Relaxed structures from a DFT study of self-trapped holes (a peroxide at charge +2) in amorphous In-Ga-Zn oxide (In:Ga:Zn = 3:1:1)

They can include metastable forms and reference structures, such as a clean host or a free molecule. Learned potentials proposed many of the starting structures, and made any amorphous part.

A periodic cell (Ga14In42O98Zn14, charge +2), relaxed in r2SCAN:
168
Lattice="12.9117 0 0 0 12.9117 0 0 0 12.9117" pbc="T T T"
O 2.455 5.433 0.033
O 7.928 2.801 0.06
O 0.666 3.393 0.051
O 10.666 3.098 0.172
O 12.318 5.96 0.261
O 10.042 7.923 0.253
O 2.128 8.273 0.414
In 12.135 1.716 0.566
O 10.893 12.745 0.689
O 8.982 5.579 0.784
O 4.89 8.805 0.82
O 8.005 12.468 0.812
In 6.107 11.309 0.867
Zn 8.545 9.051 0.999
O 0.798 0.491 1.148
In 3.701 6.941 1.074
O 3.889 11.464 1.089
O 12.013 9.554 1.249
In 12.731 11.571 1.449
In 3.914 0.722 1.475
In 7.042 1.524 1.517
In 0.908 5.166 1.493
Ga 7.197 6.06 1.475
In 10.895 6.455 1.641
In 9.287 3.694 1.713
O 3.108 2.75 1.788
Zn 0.805 8.592 1.781
O 5.378 5.883 1.863
O 9.302 10.237 2.342
O 5.75 0.149 2.357
O 7.455 7.749 2.384
In 9.545 12.441 2.389
O 8.992 1.711 2.576
O 6.043 3.107 2.591
O 10.954 4.574 2.582
O 0.224 6.975 2.686
Zn 2.943 10.969 2.737
In 4.272 4.22 2.811
O 2.887 5.879 2.767
O 1.077 10.349 2.8
In 5.584 8.682 2.868
O 6.46 10.541 2.921
O 7.934 5.003 2.98
Zn 10.972 9.619 3.046
O 2.735 0.031 3.136
O 12.352 1.816 3.244
In 1.606 2.031 3.249
O 11.432 11.734 3.213
O 3.615 9.212 3.286
O 0.955 4.138 3.377
O 10.213 7.399 3.358
Zn 8.141 10.214 3.914
Zn 6.313 12.275 4.002
Ga 6.803 4.017 4.102
In 11.902 3.75 4.178
In 8.337 7.045 4.209
In 1.478 6.237 4.273
O 8.337 12.182 4.321
Zn 9.209 2.133 4.444
In 12.161 0.143 4.631
O 3.328 2.312 4.584
O 11.755 9.032 4.736
O 5.102 4.597 4.823
Ga 11.351 7.267 4.833
In 0.66 9.995 4.832
O 7.352 2.462 4.963
O 5.56 8.193 5.066
In 3.187 0.191 5.19
O 12.422 5.822 5.153
O 1.127 0.885 5.269
O 10.048 3.67 5.347
O 8.207 8.931 5.329
In 3.656 9.001 5.333
O 1.685 8.111 5.437
O 5.093 12.347 5.427
O 10.443 0.977 5.524
O 7.454 5.637 5.459
O 2.517 10.848 5.528
Zn 5.567 6.308 5.783
O 12.666 11.494 5.991
O 2.414 5.286 6.059
O 12.623 3.235 6.197
In 3.785 3.477 6.219
O 10.013 7.096 6.152
In 9.18 12.427 6.277
O 3.424 6.291 6.538
Ga 7.05 2.156 6.711
In 9.065 5.066 6.676
Ga 0.823 1.929 6.751
Ga 9.511 8.825 6.819
Zn 6.537 9.054 6.762
O 9.97 10.675 6.916
Zn 10.501 2.476 7.036
In 12.647 5.078 7.107
O 7.535 0.381 7.235
O 5.288 1.855 7.237
Ga 2.444 10.805 7.419
O 2.404 2.461 7.458
In 5.434 12.477 7.464
O 8.092 3.318 7.631
O 5.775 7.131 7.604
In 2.015 7.635 7.59
O 3.459 9.211 7.552
O 3.189 12.475 7.597
In 11.92 10.779 7.78
O 10.845 4.381 7.874
O 0.139 6.895 7.88
O 5.904 10.505 7.907
O 4.594 4.213 8.065
O 8.156 8.906 8.072
O 10.02 1.019 8.306
O 0.215 1.127 8.304
O 0.995 10.034 8.278
O 10.959 8.89 8.533
O 8.678 5.748 8.63
Ga 4.658 5.963 8.588
In 2.198 0.914 8.962
Ga 5.025 2.63 8.954
In 7.297 7.315 9.156
Zn 7.396 4.252 9.304
O 3.211 6.927 9.251
In 8.065 0.716 9.351
Zn 4.061 8.759 9.51
Ga 10.115 4.688 9.553
O 11.956 11.672 9.65
O 5.922 12.819 9.55
In 12.111 7.417 9.701
In 11.576 0.942 9.777
O 6.062 5.652 9.846
In 9.491 9.736 9.824
O 6.652 2.49 9.9
O 3.756 1.848 9.974
In 6.358 10.753 10.005
O 8.341 11.53 10.135
O 5.856 8.719 10.298
O 11.15 3.247 10.411
O 0.651 6 10.511
In 0.78 10.58 10.455
O 2.184 12.365 10.457
O 10.829 6.042 10.623
O 8.59 8.035 10.62
O 2.558 9.249 10.712
O 8.747 4.322 10.852
O 9.398 1.071 11.015
In 4.419 0.2 11.164
O 12.54 8.849 11.155
In 2.2 7.068 11.368
O 12.759 0.999 11.503
In 12.358 4.593 11.614
O 4.956 11.118 11.621
Ga 9.455 2.811 11.72
Zn 5.385 5.544 11.689
O 10.214 10.362 11.725
In 9.028 6.449 11.82
Zn 6.252 2.662 11.881
O 4.302 7.13 11.877
O 4.737 3.814 12.013
In 9.371 12.179 12.148
Ga 1.356 0.114 12.157
Ga 5.973 8.332 12.21
O 2.911 1.115 12.483
O 6.905 6.687 12.538
Ga 11.309 9.127 12.514
In 2.82 3.3 12.623
In 3.187 10.039 12.613
O 1.142 11.156 12.552
O 5.6 0.994 12.764
O 7.174 9.739 12.751

A periodic cell (Ga14In42O98Zn14, charge +2), relaxed in HSE06:
168
Lattice="12.9117 0 0 0 12.9117 0 0 0 12.9117" pbc="T T T"
O 7.87 2.84 0.073
O 2.423 5.438 0.136
O 10.608 3.04 0.183
O 12.202 5.913 0.225
O 10.039 7.935 0.262
In 12.114 1.707 0.43
O 2.149 8.289 0.42
O 10.883 12.739 0.667
O 8.973 5.57 0.786
O 8.006 12.474 0.811
O 4.886 8.747 0.862
In 6.105 11.328 0.875
Zn 8.535 9.06 0.991
O 0.748 0.534 1.123
In 3.698 6.92 1.109
O 3.893 11.461 1.092
O 12.02 9.601 1.231
In 0.788 5.146 1.43
Ga 7.167 6.01 1.44
In 3.915 0.732 1.478
In 7.037 1.524 1.507
In 12.729 11.613 1.455
O 5.36 5.633 1.555
In 10.845 6.441 1.643
In 9.292 3.688 1.728
O 3.11 2.755 1.793
Zn 0.807 8.625 1.767
O 5.75 0.137 2.33
O 9.304 10.241 2.334
O 7.346 7.681 2.402
In 9.543 12.458 2.375
O 8.987 1.712 2.581
O 6 3.012 2.641
O 10.974 4.555 2.575
O 0.284 6.955 2.608
Zn 2.922 11.01 2.748
In 4.284 4.222 2.798
O 1.055 10.381 2.808
In 5.558 8.743 2.898
O 6.474 10.556 2.92
O 7.894 4.949 2.959
O 3.131 6.019 2.952
Zn 11.001 9.7 3.017
O 2.73 0.07 3.139
O 11.424 11.807 3.212
In 1.616 2.059 3.273
O 0.993 4.195 3.292
O 3.62 9.286 3.323
O 12.412 1.842 3.386
O 10.169 7.338 3.368
Zn 8.149 10.214 3.907
Zn 6.298 12.29 4
Ga 6.795 3.942 4.087
In 11.948 3.786 4.189
In 1.509 6.237 4.223
In 8.29 7.036 4.179
O 8.332 12.173 4.311
Zn 9.26 2.134 4.451
O 3.29 2.326 4.603
O 11.78 9.027 4.643
In 12.162 0.156 4.696
O 5.145 4.567 4.825
Ga 11.325 7.291 4.818
In 0.666 9.993 4.839
O 7.406 2.451 4.988
O 12.437 5.879 5.112
O 5.536 8.202 5.084
In 3.173 0.207 5.205
O 8.213 8.905 5.3
In 3.625 8.975 5.339
O 1.135 0.839 5.359
O 10.104 3.675 5.361
O 1.672 8.102 5.438
O 5.082 12.4 5.433
O 7.486 5.655 5.465
O 2.505 10.836 5.547
O 10.418 0.958 5.586
Zn 5.572 6.296 5.783
O 2.477 5.311 6.022
O 12.614 11.447 5.986
O 12.866 3.394 6.109
In 3.793 3.496 6.211
O 10.068 7.117 6.2
In 9.159 12.377 6.249
O 3.448 6.298 6.5
Ga 7.083 2.123 6.725
In 9.089 5.086 6.657
Ga 0.869 2.002 6.757
Ga 9.468 8.822 6.798
Zn 6.486 9.017 6.806
O 9.963 10.65 6.911
Zn 10.26 2.47 7.122
In 12.587 5.144 7.069
O 7.554 0.346 7.243
O 5.332 1.855 7.243
Ga 2.447 10.782 7.43
O 2.492 2.411 7.451
In 5.432 12.476 7.469
O 8.213 3.246 7.61
O 5.796 7.113 7.623
In 2.047 7.577 7.577
O 3.441 9.181 7.554
O 3.211 12.436 7.624
In 11.913 10.759 7.797
O 10.851 4.366 7.863
O 0.171 6.889 7.919
O 5.886 10.508 7.92
O 4.623 4.215 8.053
O 8.143 8.88 8.071
O 0.245 1.231 8.318
O 0.993 10.064 8.304
O 10 0.983 8.388
O 8.661 5.706 8.611
Ga 4.687 5.95 8.619
O 10.969 8.918 8.585
In 2.212 0.887 8.943
Ga 5.015 2.626 8.946
O 3.228 6.905 9.245
In 7.306 7.291 9.172
Zn 7.414 4.235 9.31
In 8.051 0.671 9.372
Ga 10.125 4.684 9.546
Zn 4.054 8.736 9.525
O 11.993 11.7 9.63
O 5.936 12.81 9.554
In 11.612 0.944 9.738
In 12.13 7.457 9.714
In 9.468 9.72 9.83
O 3.771 1.797 9.949
O 6.652 2.498 9.877
O 6.078 5.646 9.871
In 6.334 10.748 10.008
O 8.319 11.495 10.143
O 5.855 8.721 10.319
O 11.165 3.261 10.409
In 0.79 10.597 10.459
O 2.185 12.37 10.46
O 0.671 6.066 10.555
O 10.836 6.062 10.573
O 8.607 8.009 10.607
O 2.563 9.253 10.732
O 8.766 4.334 10.857
O 9.314 1.074 11.054
In 4.417 0.199 11.17
O 12.537 8.882 11.17
In 2.216 7.101 11.405
O 12.771 0.975 11.458
In 12.37 4.62 11.538
O 4.947 11.128 11.625
Ga 9.387 2.807 11.741
Zn 5.384 5.536 11.739
O 10.185 10.363 11.723
In 9.052 6.448 11.825
Zn 6.2 2.669 11.865
O 4.656 3.799 11.883
O 4.286 7.119 11.893
In 9.362 12.18 12.146
Ga 1.371 0.117 12.15
Ga 5.961 8.321 12.231
O 2.912 1.118 12.496
O 6.936 6.71 12.517
Ga 11.298 9.153 12.516
In 2.807 3.313 12.646
In 3.185 10.049 12.623
O 1.155 11.175 12.559
O 5.588 1.003 12.762
O 7.135 9.742 12.787
O 0.648 3.401 12.873

A periodic cell (Ga14In42O98Zn14, charge +1, net moment 1 μB), relaxed in r2SCAN:
168
Lattice="12.9117 0 0 0 12.9117 0 0 0 12.9117" pbc="T T T"
O 7.916 2.825 0.023
O 0.66 3.409 0.045
O 2.457 5.442 0.045
O 10.659 3.103 0.16
O 12.3 5.974 0.255
O 10.068 7.933 0.278
O 2.134 8.259 0.472
In 12.128 1.732 0.616
O 10.92 12.755 0.69
O 8.977 5.607 0.805
O 4.886 8.799 0.837
O 8.025 12.457 0.771
In 6.098 11.294 0.853
Zn 8.558 9.052 0.994
In 3.703 6.912 1.114
O 3.851 11.473 1.149
O 0.839 0.523 1.206
O 12.054 9.552 1.275
In 3.942 0.747 1.453
In 7.057 1.502 1.451
In 0.895 5.189 1.48
Ga 7.166 6.031 1.486
In 12.763 11.575 1.462
O 3.069 2.748 1.722
In 9.273 3.7 1.689
In 10.908 6.474 1.674
O 5.345 5.804 1.851
Zn 0.847 8.608 1.872
O 5.783 0.113 2.288
O 7.428 7.727 2.388
O 9.301 10.232 2.35
In 9.543 12.441 2.365
O 8.981 1.704 2.537
O 5.934 2.987 2.554
O 10.916 4.587 2.571
O 0.2 6.965 2.697
O 2.849 5.848 2.825
O 1.113 10.406 2.847
In 4.184 4.156 2.885
O 7.881 4.895 2.935
In 5.574 8.711 2.878
O 6.463 10.558 2.931
Zn 2.989 11.077 2.907
O 12.257 1.809 3.141
In 1.535 2.014 3.114
Zn 10.991 9.636 3.051
O 2.888 0.181 3.239
O 11.419 11.724 3.192
O 0.867 4.106 3.323
O 3.626 9.247 3.324
O 10.199 7.457 3.367
Zn 8.137 10.258 3.92
Ga 6.758 3.884 3.998
Zn 6.273 12.308 3.984
In 11.833 3.719 4.158
In 8.332 7.181 4.235
In 1.388 6.104 4.321
O 8.317 12.218 4.293
Zn 9.19 2.097 4.418
O 3.264 2.762 4.474
In 12.17 0.135 4.584
O 11.81 9.039 4.728
O 5.217 4.624 4.821
Ga 11.332 7.295 4.849
O 7.33 2.385 4.927
In 0.715 9.969 4.886
O 5.629 8.197 5.043
O 1.131 0.948 5.123
O 12.268 5.765 5.106
In 3.334 0.719 5.274
O 9.991 3.647 5.327
O 7.538 5.748 5.446
O 1.732 7.946 5.411
In 3.671 8.866 5.36
O 8.234 9.03 5.385
O 5.073 12.538 5.41
O 10.45 0.957 5.474
O 2.551 10.687 5.577
Zn 5.716 6.309 5.793
O 12.694 11.536 5.972
O 12.487 3.11 6.199
In 3.573 3.913 6.229
O 10.018 7.168 6.181
In 9.183 12.428 6.233
O 1.777 5.137 6.32
O 3.926 6.23 6.575
Ga 0.832 1.914 6.673
Ga 7.042 2.151 6.693
In 9.09 5.086 6.665
Zn 6.6 9.071 6.768
Ga 9.575 8.875 6.891
O 10.021 10.723 6.91
Zn 10.583 2.475 6.985
O 2.622 2.089 7.069
In 12.662 5.057 7.056
O 7.585 0.377 7.241
O 5.335 1.775 7.264
In 2.136 7.18 7.448
Ga 2.501 10.673 7.443
In 5.457 12.459 7.46
O 8.011 3.397 7.577
O 5.976 7.174 7.607
O 3.39 9.017 7.585
O 3.294 12.3 7.712
In 11.953 10.881 7.796
O 10.853 4.407 7.851
O 0.124 6.921 7.858
O 5.903 10.487 7.897
O 4.524 4.165 8.118
O 8.212 8.975 8.141
O 10.063 1.098 8.306
O 0.308 1.238 8.317
O 0.981 10.207 8.36
Ga 4.746 5.964 8.504
O 10.987 8.952 8.536
O 8.723 5.777 8.629
In 2.258 0.788 8.881
Ga 5.038 2.584 8.92
In 7.378 7.348 9.203
In 8.09 0.715 9.342
Zn 7.418 4.256 9.284
O 3.263 6.816 9.253
Ga 10.147 4.729 9.536
Zn 4.021 8.693 9.495
O 5.954 12.793 9.57
In 12.166 7.445 9.666
O 11.913 11.751 9.683
In 11.611 1.017 9.784
O 6.111 5.67 9.807
O 3.74 1.8 9.909
O 6.672 2.485 9.881
In 9.549 9.771 9.863
In 6.368 10.738 10.017
O 8.362 11.537 10.159
O 5.846 8.711 10.301
O 11.181 3.276 10.394
O 0.682 6.011 10.513
In 0.79 10.603 10.474
O 2.178 12.364 10.492
O 10.859 6.078 10.612
O 8.637 8.066 10.671
O 8.775 4.345 10.835
O 2.579 9.232 10.767
O 9.416 1.094 11.003
In 4.419 0.191 11.148
O 12.547 8.868 11.152
In 2.221 7.072 11.38
O 12.756 1.021 11.549
In 12.371 4.618 11.604
Zn 5.383 5.549 11.637
Ga 9.458 2.83 11.703
O 4.978 11.127 11.675
Zn 6.24 2.685 11.841
In 9.061 6.454 11.844
O 10.24 10.365 11.777
O 4.704 3.817 11.89
O 4.31 7.124 11.902
In 9.418 12.204 12.128
Ga 1.362 0.141 12.162
Ga 5.96 8.314 12.22
O 2.923 1.125 12.464
O 6.901 6.669 12.534
Ga 11.349 9.121 12.54
In 2.814 3.317 12.589
O 1.127 11.184 12.577
O 5.597 1.027 12.73
In 3.175 10.035 12.682
O 7.169 9.713 12.761

A periodic cell (Ga14In42O98Zn14, charge +1, net moment 1 μB), relaxed in HSE06:
168
Lattice="12.9117 0 0 0 12.9117 0 0 0 12.9117" pbc="T T T"
O 7.886 2.837 0.032
O 2.437 5.45 0.087
O 10.621 3.054 0.172
O 12.251 5.933 0.268
O 10.069 7.935 0.279
In 12.126 1.725 0.505
O 2.151 8.268 0.477
O 10.916 12.748 0.66
O 8.976 5.6 0.81
O 8.03 12.453 0.761
O 4.883 8.756 0.865
In 6.101 11.297 0.852
Zn 8.557 9.043 1.008
In 3.705 6.895 1.13
O 3.86 11.466 1.134
O 0.797 0.553 1.186
O 12.057 9.584 1.251
In 3.952 0.759 1.448
In 7.053 1.496 1.443
In 0.862 5.193 1.471
Ga 7.149 5.998 1.502
In 12.76 11.6 1.455
O 3.049 2.745 1.72
In 9.271 3.683 1.697
In 10.868 6.447 1.673
O 5.327 5.711 1.773
Zn 0.84 8.623 1.857
O 5.785 0.095 2.263
In 9.549 12.449 2.341
O 7.389 7.682 2.436
O 9.308 10.236 2.352
O 8.971 1.687 2.541
O 5.866 2.898 2.58
O 10.895 4.574 2.594
O 0.233 6.962 2.675
O 1.098 10.424 2.846
In 4.167 4.145 2.882
O 7.831 4.795 2.888
O 2.91 5.878 2.88
In 5.567 8.733 2.895
O 6.461 10.56 2.928
Zn 2.978 11.079 2.881
Zn 11.014 9.668 3.029
In 1.52 2.017 3.11
O 2.875 0.19 3.204
O 12.287 1.814 3.242
O 11.418 11.765 3.177
O 0.871 4.128 3.291
O 3.633 9.272 3.348
O 10.201 7.432 3.367
Zn 8.135 10.27 3.908
Ga 6.72 3.813 3.981
Zn 6.266 12.32 3.978
In 11.858 3.733 4.165
In 1.412 6.136 4.306
In 8.352 7.221 4.264
O 8.313 12.218 4.287
Zn 9.216 2.092 4.425
O 3.225 2.741 4.456
In 12.166 0.132 4.614
O 11.841 9.034 4.672
O 5.208 4.587 4.826
Ga 11.345 7.305 4.838
O 7.356 2.37 4.939
In 0.718 9.986 4.884
O 12.305 5.788 5.106
O 5.605 8.216 5.057
In 3.324 0.71 5.231
O 1.146 0.899 5.155
O 10.035 3.633 5.343
O 7.6 5.755 5.423
O 1.718 7.97 5.428
In 3.651 8.872 5.369
O 8.229 9.05 5.386
O 5.066 12.568 5.414
O 10.444 0.931 5.51
O 2.54 10.687 5.6
Zn 5.747 6.312 5.732
O 12.658 11.507 5.977
O 12.555 3.141 6.208
In 3.591 3.862 6.203
O 10.044 7.202 6.177
In 9.167 12.396 6.208
O 1.866 5.175 6.284
O 3.874 6.322 6.577
Ga 0.868 1.912 6.67
Ga 7.076 2.142 6.704
In 9.106 5.079 6.661
Zn 6.574 9.055 6.789
Ga 9.559 8.882 6.895
O 10.014 10.722 6.924
Zn 10.593 2.489 6.999
In 12.701 5.07 7.039
O 2.658 2.068 7.055
O 7.616 0.371 7.253
O 5.372 1.781 7.271
In 2.118 7.245 7.485
Ga 2.495 10.673 7.46
In 5.452 12.473 7.463
O 8.043 3.39 7.573
O 5.919 7.141 7.614
O 3.39 9.029 7.603
O 10.884 4.442 7.846
In 11.945 10.866 7.814
O 3.31 12.276 7.755
O 0.143 6.896 7.896
O 5.918 10.512 7.895
O 4.513 4.173 8.085
O 8.197 8.938 8.137
O 0.353 1.268 8.324
O 10.084 1.147 8.357
O 0.976 10.191 8.369
Ga 4.739 5.947 8.541
O 8.723 5.762 8.62
O 10.972 8.963 8.566
In 2.279 0.779 8.882
Ga 5.041 2.595 8.91
In 7.356 7.313 9.189
In 8.098 0.702 9.347
Zn 7.439 4.247 9.284
O 3.259 6.815 9.261
Ga 10.168 4.733 9.533
Zn 4.024 8.679 9.521
O 5.964 12.798 9.568
In 12.16 7.465 9.679
O 11.966 11.78 9.664
In 11.652 1.03 9.756
O 6.107 5.645 9.823
O 3.757 1.788 9.894
O 6.665 2.494 9.876
In 9.495 9.729 9.871
In 6.351 10.745 10.005
O 8.348 11.515 10.153
O 5.847 8.723 10.321
O 11.215 3.304 10.401
In 0.796 10.615 10.477
O 2.193 12.364 10.493
O 0.685 6.068 10.552
O 10.857 6.097 10.602
O 8.603 8.027 10.666
O 8.797 4.346 10.834
O 2.58 9.241 10.787
O 9.369 1.093 11.02
In 4.429 0.197 11.149
O 12.539 8.892 11.151
In 2.227 7.095 11.414
O 12.782 1.011 11.508
In 12.389 4.649 11.575
Ga 9.419 2.824 11.715
Zn 5.381 5.545 11.664
O 4.992 11.142 11.674
Zn 6.209 2.689 11.836
O 10.215 10.359 11.754
O 4.663 3.816 11.873
In 9.058 6.446 11.851
O 4.301 7.119 11.911
In 9.41 12.197 12.115
Ga 1.383 0.138 12.153
Ga 5.961 8.303 12.237
O 2.929 1.126 12.468
Ga 11.334 9.137 12.533
In 2.801 3.324 12.605
O 6.904 6.665 12.553
O 1.134 11.199 12.578
O 5.589 1.033 12.731
In 3.183 10.035 12.684
O 7.15 9.699 12.803
O 0.655 3.417 12.905
